Relaxed crystal structures

MgPtSn (F-43m), relaxed in r2SCAN+rVV10:
{"group": "F-43m", "cell": {"a": 6.275}, "sites": [["Mg", "4a", 0, 0, 0], ["Pt", "4c", 0.25, 0.25, 0.25], ["Sn", "4b", 0.5, 0.5, 0.5]]}

MgPtPb (F-43m), relaxed in r2SCAN+rVV10:
{"group": "F-43m", "cell": {"a": 6.411}, "sites": [["Mg", "4a", 0, 0, 0], ["Pt", "4c", 0.25, 0.25, 0.25], ["Pb", "4b", 0.5, 0.5, 0.5]]}

LiPtSb (F-43m), relaxed in r2SCAN+rVV10:
{"group": "F-43m", "cell": {"a": 6.114}, "sites": [["Li", "4a", 0, 0, 0], ["Pt", "4c", 0.25, 0.25, 0.25], ["Sb", "4b", 0.5, 0.5, 0.5]]}

PtCdSn (F-43m), relaxed in r2SCAN+rVV10:
{"group": "F-43m", "cell": {"a": 6.355}, "sites": [["Cd", "4a", 0, 0, 0], ["Pt", "4c", 0.25, 0.25, 0.25], ["Sn", "4b", 0.5, 0.5, 0.5]]}

CaPtSn (Pnma), relaxed in r2SCAN+rVV10:
{"group": "Pnma", "cell": {"a": 7.303, "b": 4.589, "c": 7.907}, "sites": [["Ca", "4c", 0.0181, 0.25, 0.6871], ["Pt", "4c", 0.2901, 0.25, 0.396], ["Sn", "4c", 0.1684, 0.25, 0.0753]]}

MgPtSn (R-3m), relaxed in r2SCAN:
{"group": "R-3m", "cell": {"a": 4.552, "c": 21.137}, "sites": [["Mg", "6c", 0, 0, 0.3731], ["Pt", "6c", 0, 0, 0.245], ["Sn", "6c", 0, 0, 0.1144]]}

PtZnSn (F-43m), relaxed in r2SCAN+rVV10:
{"group": "F-43m", "cell": {"a": 6.139}, "sites": [["Zn", "4a", 0, 0, 0], ["Pt", "4c", 0.25, 0.25, 0.25], ["Sn", "4b", 0.5, 0.5, 0.5]]}

PtInGa (F-43m), relaxed in r2SCAN+rVV10:
{"group": "F-43m", "cell": {"a": 6.166}, "sites": [["Ga", "4a", 0, 0, 0], ["Pt", "4c", 0.25, 0.25, 0.25], ["In", "4b", 0.5, 0.5, 0.5]]}

PtZnSn (F-43m), relaxed in PBEsol:
{"group": "F-43m", "cell": {"a": 6.139}, "sites": [["Zn", "4a", 0, 0, 0], ["Pt", "4c", 0.25, 0.25, 0.25], ["Sn", "4b", 0.5, 0.5, 0.5]]}

PtZnSn (R-3m), relaxed in r2SCAN+rVV10:
{"group": "R-3m", "cell": {"a": 4.417, "c": 20.715}, "sites": [["Zn", "6c", 0, 0, 0.3722], ["Pt", "6c", 0, 0, 0.25], ["Sn", "6c", 0, 0, 0.116]]}

PtZnSn (Pnma), relaxed in r2SCAN+rVV10:
{"group": "Pnma", "cell": {"a": 6.603, "b": 3.816, "c": 8.333}, "sites": [["Sn", "4c", 0.0691, 0.25, 0.6609], ["Zn", "4c", 0.1231, 0.25, 0.0505], ["Pt", "4c", 0.2441, 0.25, 0.3554]]}
